Relaxed structures: Pd(001) on Ti-ended PbTiO3(100) (tetragonal perovskite structure)

The metal film is strained to fit the substrate, and the learned potential PET-MAD placed it. DFT then relaxed the substrate's upper half and the film's two nearest planes, with the rest of the film rigid.

The substrate's slab alone (36 O, 12 Pb and 12 Ti atoms), relaxed in r2SCAN+rVV10:
60
Lattice="7.7487 0 0 0 8.43 0 0 0 29.0241" pbc="T T F"
O 1.937 2.619 5.501
O 5.812 2.619 5.501
Pb 3.871 3.999 5.5
Pb 7.746 3.999 5.5
O 1.937 6.834 5.501
O 5.812 6.834 5.501
Pb 3.871 8.214 5.5
Pb 7.746 8.214 5.5
O 1.939 0.454 7.339
O 5.813 0.454 7.339
Ti 1.937 2.232 7.343
Ti 5.811 2.232 7.343
O 1.939 4.669 7.339
O 5.813 4.669 7.339
Ti 1.937 6.447 7.343
Ti 5.811 6.447 7.343
O 0 2.63 7.377
O 3.875 2.63 7.377
O 0 6.845 7.377
O 3.875 6.845 7.377
O 1.937 2.609 9.332
O 5.812 2.609 9.332
Pb 0 4.192 9.332
Pb 3.874 4.192 9.332
O 1.937 6.824 9.332
O 5.812 6.824 9.332
Pb 0 8.407 9.332
Pb 3.874 8.407 9.332
O 1.937 0.477 11.249
O 5.812 0.478 11.249
Ti 1.938 2.228 11.218
Ti 5.811 2.228 11.218
Ti 1.938 6.506 11.237
Ti 5.811 6.505 11.237
O 0 2.62 11.258
O 3.874 2.62 11.257
O 1.937 4.733 11.265
O 5.813 4.733 11.265
O 0 6.828 11.261
O 3.875 6.827 11.261
O 1.937 2.62 13.181
O 5.811 2.621 13.18
Pb 0.001 4.287 13.214
Pb 3.874 4.288 13.222
O 1.934 6.762 13.25
O 5.815 6.763 13.248
Pb 0 0.086 13.497
Pb 3.875 0.089 13.509
Ti 1.937 2.365 14.993
Ti 5.813 2.365 14.994
Ti 1.935 6.425 15.036
Ti 5.813 6.425 15.036
O 1.942 0.589 15.062
O 5.808 0.588 15.061
O 1.936 4.682 15.1
O 5.814 4.682 15.098
O 0 2.611 15.172
O 3.874 2.618 15.17
O 0 6.801 15.26
O 3.876 6.797 15.254

The strained film alone (36 Pd atoms), relaxed in r2SCAN+rVV10:
36
Lattice="7.7487 0 0 0 8.43 0 0 0 29.0241" pbc="T T F"
Pd 4.477 2.699 17.192
Pd 4.464 5.514 17.192
Pd 4.451 8.321 17.193
Pd 2.003 1.3 17.479
Pd 6.89 1.324 17.468
Pd 2.03 4.109 17.483
Pd 6.913 4.137 17.477
Pd 2.014 6.917 17.467
Pd 6.904 6.947 17.475
Pd 0.591 2.71 19.405
Pd 0.592 5.522 19.408
Pd 0.585 8.331 19.404
Pd 3.178 2.71 19.51
Pd 5.756 2.727 19.518
Pd 3.177 5.523 19.513
Pd 5.755 5.536 19.515
Pd 3.167 8.327 19.512
Pd 5.747 8.348 19.513
Pd 1.88 1.311 21.478
Pd 4.463 1.311 21.478
Pd 7.046 1.311 21.478
Pd 1.88 4.121 21.478
Pd 4.463 4.121 21.478
Pd 7.046 4.121 21.478
Pd 1.88 6.931 21.478
Pd 4.463 6.931 21.478
Pd 7.046 6.931 21.478
Pd 0.589 2.716 23.424
Pd 3.172 2.716 23.424
Pd 5.755 2.716 23.424
Pd 0.589 5.526 23.424
Pd 3.172 5.526 23.424
Pd 5.755 5.526 23.424
Pd 0.589 8.336 23.424
Pd 3.172 8.336 23.424
Pd 5.755 8.336 23.424

The substrate's slab alone (36 O, 12 Pb and 12 Ti atoms), relaxed in r2SCAN+rVV10:
60
Lattice="7.7487 0 0 0 8.43 0 0 0 29.0241" pbc="T T F"
O 1.937 2.619 5.501
O 5.812 2.619 5.501
Pb 3.871 3.999 5.5
Pb 7.746 3.999 5.5
O 1.937 6.834 5.501
O 5.812 6.834 5.501
Pb 3.871 8.214 5.5
Pb 7.746 8.214 5.5
O 1.939 0.454 7.339
O 5.813 0.454 7.339
Ti 1.937 2.232 7.343
Ti 5.811 2.232 7.343
O 1.939 4.669 7.339
O 5.813 4.669 7.339
Ti 1.937 6.447 7.343
Ti 5.811 6.447 7.343
O 0 2.63 7.377
O 3.875 2.63 7.377
O 0 6.845 7.377
O 3.875 6.845 7.377
O 1.937 2.609 9.332
O 5.812 2.609 9.332
Pb 0 4.192 9.332
Pb 3.874 4.192 9.332
O 1.937 6.824 9.332
O 5.812 6.824 9.332
Pb 0 8.407 9.332
Pb 3.874 8.407 9.332
Ti 1.937 2.259 11.228
Ti 5.812 2.259 11.228
Ti 1.937 6.474 11.228
Ti 5.812 6.474 11.228
O 1.937 0.498 11.259
O 5.812 0.498 11.259
O 0 2.619 11.263
O 3.875 2.619 11.263
O 1.937 4.713 11.259
O 5.812 4.713 11.259
O 0 6.834 11.263
O 3.875 6.834 11.263
O 1.937 2.589 13.215
O 5.812 2.589 13.215
O 1.937 6.804 13.215
O 5.812 6.804 13.215
Pb 0 0.068 13.357
Pb 3.875 0.068 13.357
Pb 0 4.283 13.357
Pb 3.875 4.283 13.357
Ti 1.937 2.282 15.017
Ti 5.812 2.282 15.017
Ti 1.937 6.497 15.017
Ti 5.812 6.497 15.017
O 1.937 0.527 15.071
O 5.812 0.527 15.071
O 1.937 4.742 15.071
O 5.812 4.742 15.071
O 0 2.6 15.217
O 3.875 2.6 15.217
O 0 6.815 15.217
O 3.875 6.815 15.217

The strained film alone (36 Pd atoms), relaxed in r2SCAN+rVV10:
36
Lattice="7.7487 0 0 0 8.43 0 0 0 29.0241" pbc="T T F"
Pd 1.434 1.266 17.456
Pd 4.017 1.266 17.456
Pd 6.6 1.266 17.456
Pd 1.434 4.076 17.456
Pd 4.017 4.076 17.456
Pd 6.6 4.076 17.456
Pd 1.434 6.886 17.456
Pd 4.017 6.886 17.456
Pd 6.6 6.886 17.456
Pd 0.144 2.672 19.434
Pd 2.727 2.672 19.434
Pd 5.31 2.672 19.434
Pd 0.144 5.482 19.434
Pd 2.727 5.482 19.434
Pd 5.31 5.482 19.434
Pd 0.144 8.292 19.434
Pd 2.727 8.292 19.434
Pd 5.31 8.292 19.434
Pd 1.438 1.268 21.429
Pd 4.021 1.268 21.429
Pd 6.604 1.268 21.429
Pd 1.438 4.078 21.429
Pd 4.021 4.078 21.429
Pd 6.604 4.078 21.429
Pd 1.438 6.888 21.429
Pd 4.021 6.888 21.429
Pd 6.604 6.888 21.429
Pd 0.146 2.673 23.375
Pd 2.729 2.673 23.375
Pd 5.312 2.673 23.375
Pd 0.146 5.483 23.375
Pd 2.729 5.483 23.375
Pd 5.312 5.483 23.375
Pd 0.146 8.293 23.375
Pd 2.729 8.293 23.375
Pd 5.312 8.293 23.375
